Relaxed crystal structures

Zr2AsSe2 (R-3m), relaxed in r2SCAN+rVV10:
{"group": "R-3m", "cell": {"a": 3.794, "c": 28.034}, "sites": [["Zr", "6c", 0, 0, 0.3906], ["As", "3a", 0, 0, 0], ["Se", "6c", 0, 0, 0.2201]]}

CsZrSe2 (R-3m), relaxed in r2SCAN+rVV10:
{"group": "R-3m", "cell": {"a": 3.922, "c": 25.138}, "sites": [["Cs", "3a", 0, 0, 0], ["Zr", "3b", 0, 0, 0.5], ["Se", "6c", 0, 0, 0.2287]]}

CsZr2Se4 (P2/m), relaxed in r2SCAN+rVV10:
{"group": "P2/m", "cell": {"a": 6.523, "b": 3.834, "c": 8.984, "beta": 104.55}, "sites": [["Zr", "1a", 0, 0, 0], ["Zr", "1e", 0.5, 0.5, 0], ["Cs", "1f", 0, 0.5, 0.5], ["Se", "2m", 0.7261, 0, 0.1833], ["Se", "2n", 0.2307, 0.5, 0.1834]]}

Mg3ZrSe4 (R-3m), relaxed in r2SCAN+rVV10:
{"group": "R-3m", "cell": {"a": 3.758, "c": 39.465}, "sites": [["Zr", "3a", 0, 0, 0], ["Mg", "3b", 0, 0, 0.5], ["Mg", "6c", 0, 0, 0.2474], ["Se", "6c", 0, 0, 0.1261], ["Se", "6c", 0, 0, 0.3783]]}

ZrSe (Fm-3m), relaxed in r2SCAN+rVV10:
{"group": "Fm-3m", "cell": {"a": 5.455}, "sites": [["Zr", "4a", 0, 0, 0], ["Se", "4b", 0.5, 0.5, 0.5]]}

Mg6Zr4As3Se7 (P-3m1), relaxed in r2SCAN+rVV10:
{"group": "P-3m1", "cell": {"a": 3.804, "c": 32.344}, "sites": [["As", "1a", 0, 0, 0], ["Zr", "2d", "1/3", "2/3", 0.0468], ["As", "2d", "2/3", "1/3", 0.1007], ["Zr", "2d", "1/3", "2/3", 0.1506], ["Se", "2c", 0, 0, 0.2059], ["Mg", "2d", "2/3", "1/3", 0.2549], ["Se", "2d", "1/3", "2/3", 0.3037], ["Mg", "2c", 0, 0, 0.3529], ["Se", "2d", "2/3", "1/3", 0.4019], ["Mg", "2d", "1/3", "2/3", 0.451], ["Se", "1b", 0, 0, 0.5]]}

Mg6Zr4As5Se5 (P-3m1), relaxed in r2SCAN+rVV10:
{"group": "P-3m1", "cell": {"a": 3.844, "c": 31.879}, "sites": [["As", "1a", 0, 0, 0], ["Zr", "2d", "1/3", "2/3", 0.0478], ["As", "2d", "2/3", "1/3", 0.1003], ["Zr", "2d", "1/3", "2/3", 0.1529], ["As", "2c", 0, 0, 0.2018], ["Mg", "2d", "2/3", "1/3", 0.2525], ["Se", "2d", "1/3", "2/3", 0.302], ["Mg", "2c", 0, 0, 0.3516], ["Se", "2d", "2/3", "1/3", 0.401], ["Mg", "2d", "1/3", "2/3", 0.4505], ["Se", "1b", 0, 0, 0.5]]}

Mg7Zr3As4Se6 (R-3m), relaxed in r2SCAN+rVV10:
{"group": "R-3m", "cell": {"a": 3.858, "c": 95.318}, "sites": [["Zr", "3a", 0, 0, 0], ["Zr", "6c", 0, 0, 0.0343], ["As", "6c", 0, 0, 0.3503], ["As", "6c", 0, 0, 0.2828], ["Mg", "6c", 0, 0, 0.4009], ["Mg", "6c", 0, 0, 0.2327], ["Mg", "6c", 0, 0, 0.1336], ["Mg", "3b", 0, 0, 0.5], ["Se", "6c", 0, 0, 0.0841], ["Se", "6c", 0, 0, 0.4505], ["Se", "6c", 0, 0, 0.1832]]}

Mg7Zr3As4Se6 (R-3m), no spin, relaxed in r2SCAN+rVV10:
{"group": "R-3m", "cell": {"a": 3.854, "c": 94.75}, "sites": [["Zr", "3a", 0, 0, 0], ["As", "6c", 0, 0, 0.3499], ["Zr", "6c", 0, 0, 0.3004], ["As", "6c", 0, 0, 0.0498], ["Mg", "6c", 0, 0, 0.4003], ["Se", "6c", 0, 0, 0.2498], ["Mg", "6c", 0, 0, 0.1002], ["Se", "6c", 0, 0, 0.4501], ["Mg", "6c", 0, 0, 0.1999], ["Se", "6c", 0, 0, 0.15], ["Mg", "3b", 0, 0, 0.5]]}

Mg7Zr3As4Se6 (P3m1), no spin, relaxed in r2SCAN+rVV10:
{"group": "P3m1", "cell": {"a": 3.848, "c": 31.782}, "sites": [["As", "1a", 0, 0, 0], ["Zr", "1b", "1/3", "2/3", 0.0488], ["As", "1c", "2/3", "1/3", 0.1015], ["Zr", "1b", "1/3", "2/3", 0.154], ["As", "1a", 0, 0, 0.2023], ["Zr", "1c", "2/3", "1/3", 0.2514], ["As", "1b", "1/3", "2/3", 0.3023], ["Mg", "1c", "2/3", "1/3", 0.3544], ["Se", "1a", 0, 0, 0.4035], ["Mg", "1b", "1/3", "2/3", 0.4529], ["Se", "1c", "2/3", "1/3", 0.5026], ["Mg", "1a", 0, 0, 0.5522], ["Se", "1b", "1/3", "2/3", 0.6018], ["Mg", "1c", "2/3", "1/3", 0.6514], ["Se", "1a", 0, 0, 0.701], ["Mg", "1b", "1/3", "2/3", 0.7506], ["Se", "1c", "2/3", "1/3", 0.8002], ["Mg", "1a", 0, 0, 0.8498], ["Se", "1b", "1/3", "2/3", 0.8995], ["Mg", "1c", "2/3", "1/3", 0.9491]]}

Mg7Zr3As4Se6 (R3m), no spin, relaxed in r2SCAN+rVV10:
{"group": "R3m", "cell": {"a": 3.842, "c": 95.282}, "sites": [["As", "3a", 0, 0, 0], ["Zr", "3a", 0, 0, 0.3503], ["As", "3a", 0, 0, 0.6998], ["Zr", "3a", 0, 0, 0.05], ["As", "3a", 0, 0, 0.7335], ["Zr", "3a", 0, 0, 0.4164], ["As", "3a", 0, 0, 0.1002], ["Mg", "3a", 0, 0, 0.4511], ["Se", "3a", 0, 0, 0.8007], ["Mg", "3a", 0, 0, 0.1506], ["Se", "3a", 0, 0, 0.5004], ["Mg", "3a", 0, 0, 0.8504], ["Se", "3a", 0, 0, 0.2002], ["Mg", "3a", 0, 0, 0.5502], ["Se", "3a", 0, 0, 0.9], ["Mg", "3a", 0, 0, 0.25], ["Se", "3a", 0, 0, 0.5998], ["Mg", "3a", 0, 0, 0.9498], ["Se", "3a", 0, 0, 0.2996], ["Mg", "3a", 0, 0, 0.6495]]}

Mg8Zr2As3Se7 (R3m), no spin, relaxed in r2SCAN+rVV10:
{"group": "R3m", "cell": {"a": 3.839, "c": 95.527}, "sites": [["Se", "3a", 0, 0, 0.9995], ["Mg", "3a", 0, 0, 0.3494], ["As", "3a", 0, 0, 0.7], ["Zr", "3a", 0, 0, 0.0504], ["As", "3a", 0, 0, 0.7341], ["Zr", "3a", 0, 0, 0.4171], ["As", "3a", 0, 0, 0.1008], ["Mg", "3a", 0, 0, 0.4516], ["Se", "3a", 0, 0, 0.8012], ["Mg", "3a", 0, 0, 0.1511], ["Se", "3a", 0, 0, 0.5009], ["Mg", "3a", 0, 0, 0.8509], ["Se", "3a", 0, 0, 0.2006], ["Mg", "3a", 0, 0, 0.5506], ["Se", "3a", 0, 0, 0.9003], ["Mg", "3a", 0, 0, 0.2503], ["Se", "3a", 0, 0, 0.6001], ["Mg", "3a", 0, 0, 0.95], ["Se", "3a", 0, 0, 0.2998], ["Mg", "3a", 0, 0, 0.6497]]}

Mg6Zr4As5Se5 (P-3m1), relaxed in LDA:
{"group": "P-3m1", "cell": {"a": 3.784, "c": 31.592}, "sites": [["As", "1a", 0, 0, 0], ["Zr", "2d", "1/3", "2/3", 0.0473], ["As", "2d", "2/3", "1/3", 0.1001], ["Zr", "2d", "1/3", "2/3", 0.1529], ["As", "2c", 0, 0, 0.2019], ["Mg", "2d", "2/3", "1/3", 0.2524], ["Se", "2d", "1/3", "2/3", 0.3019], ["Mg", "2c", 0, 0, 0.3516], ["Se", "2d", "2/3", "1/3", 0.401], ["Mg", "2d", "1/3", "2/3", 0.4505], ["Se", "1b", 0, 0, 0.5]]}

Mg7Zr3As4Se6 (R-3m), relaxed in LDA:
{"group": "R-3m", "cell": {"a": 3.779, "c": 94.835}, "sites": [["Zr", "3a", 0, 0, 0], ["Zr", "6c", 0, 0, 0.3667], ["As", "6c", 0, 0, 0.3169], ["As", "6c", 0, 0, 0.2828], ["Mg", "6c", 0, 0, 0.4012], ["Mg", "6c", 0, 0, 0.2326], ["Mg", "6c", 0, 0, 0.1337], ["Mg", "3b", 0, 0, 0.5], ["Se", "6c", 0, 0, 0.0842], ["Se", "6c", 0, 0, 0.4505], ["Se", "6c", 0, 0, 0.1832]]}

Mg8Zr2As3Se7 (R-3m), relaxed in LDA:
{"group": "R-3m", "cell": {"a": 3.783, "c": 94.761}, "sites": [["As", "3a", 0, 0, 0], ["Zr", "6c", 0, 0, 0.3166], ["As", "6c", 0, 0, 0.0341], ["Mg", "6c", 0, 0, 0.282], ["Se", "6c", 0, 0, 0.4011], ["Mg", "6c", 0, 0, 0.0842], ["Se", "6c", 0, 0, 0.2326], ["Mg", "6c", 0, 0, 0.4505], ["Se", "6c", 0, 0, 0.1337], ["Mg", "6c", 0, 0, 0.1832], ["Se", "3b", 0, 0, 0.5]]}

Mg8Zr2As3Se7 (P-6m2), relaxed in LDA:
{"group": "P-6m2", "cell": {"a": 3.767, "c": 31.955}, "sites": [["As", "1a", 0, 0, 0], ["Zr", "2h", "1/3", "2/3", 0.0546], ["As", "2g", 0, 0, 0.1043], ["Mg", "2h", "1/3", "2/3", 0.1567], ["Se", "2i", "2/3", "1/3", 0.2053], ["Mg", "2g", 0, 0, 0.2543], ["Se", "2h", "1/3", "2/3", 0.3033], ["Mg", "2i", "2/3", "1/3", 0.3524], ["Se", "2g", 0, 0, 0.4015], ["Mg", "2h", "1/3", "2/3", 0.4503], ["Se", "1f", "2/3", "1/3", 0.5]]}

Mg8Zr2As3Se7 (R3m), relaxed in LDA:
{"group": "R3m", "cell": {"a": 3.791, "c": 94.344}, "sites": [["Se", "3a", 0, 0, 0.9995], ["Mg", "3a", 0, 0, 0.3495], ["As", "3a", 0, 0, 0.7], ["Zr", "3a", 0, 0, 0.0504], ["As", "3a", 0, 0, 0.7339], ["Zr", "3a", 0, 0, 0.4167], ["As", "3a", 0, 0, 0.1005], ["Mg", "3a", 0, 0, 0.4512], ["Se", "3a", 0, 0, 0.8008], ["Mg", "3a", 0, 0, 0.1508], ["Se", "3a", 0, 0, 0.5006], ["Mg", "3a", 0, 0, 0.8506], ["Se", "3a", 0, 0, 0.2004], ["Mg", "3a", 0, 0, 0.5503], ["Se", "3a", 0, 0, 0.9002], ["Mg", "3a", 0, 0, 0.2501], ["Se", "3a", 0, 0, 0.5999], ["Mg", "3a", 0, 0, 0.9499], ["Se", "3a", 0, 0, 0.2997], ["Mg", "3a", 0, 0, 0.6497]]}

Mg7Zr3As4Se6 (R3m), relaxed in r2SCAN+rVV10:
{"group": "R3m", "cell": {"a": 3.842, "c": 95.689}, "sites": [["As", "3a", 0, 0, 0], ["Zr", "3a", 0, 0, 0.6832], ["As", "3a", 0, 0, 0.3675], ["Zr", "3a", 0, 0, 0.7187], ["As", "3a", 0, 0, 0.0674], ["Zr", "3a", 0, 0, 0.4174], ["As", "3a", 0, 0, 0.1012], ["Mg", "3a", 0, 0, 0.4518], ["Se", "3a", 0, 0, 0.8016], ["Mg", "3a", 0, 0, 0.1512], ["Se", "3a", 0, 0, 0.5012], ["Mg", "3a", 0, 0, 0.8509], ["Se", "3a", 0, 0, 0.2009], ["Mg", "3a", 0, 0, 0.5505], ["Se", "3a", 0, 0, 0.9005], ["Mg", "3a", 0, 0, 0.2502], ["Se", "3a", 0, 0, 0.6001], ["Mg", "3a", 0, 0, 0.9498], ["Se", "3a", 0, 0, 0.2998], ["Mg", "3a", 0, 0, 0.6492]]}
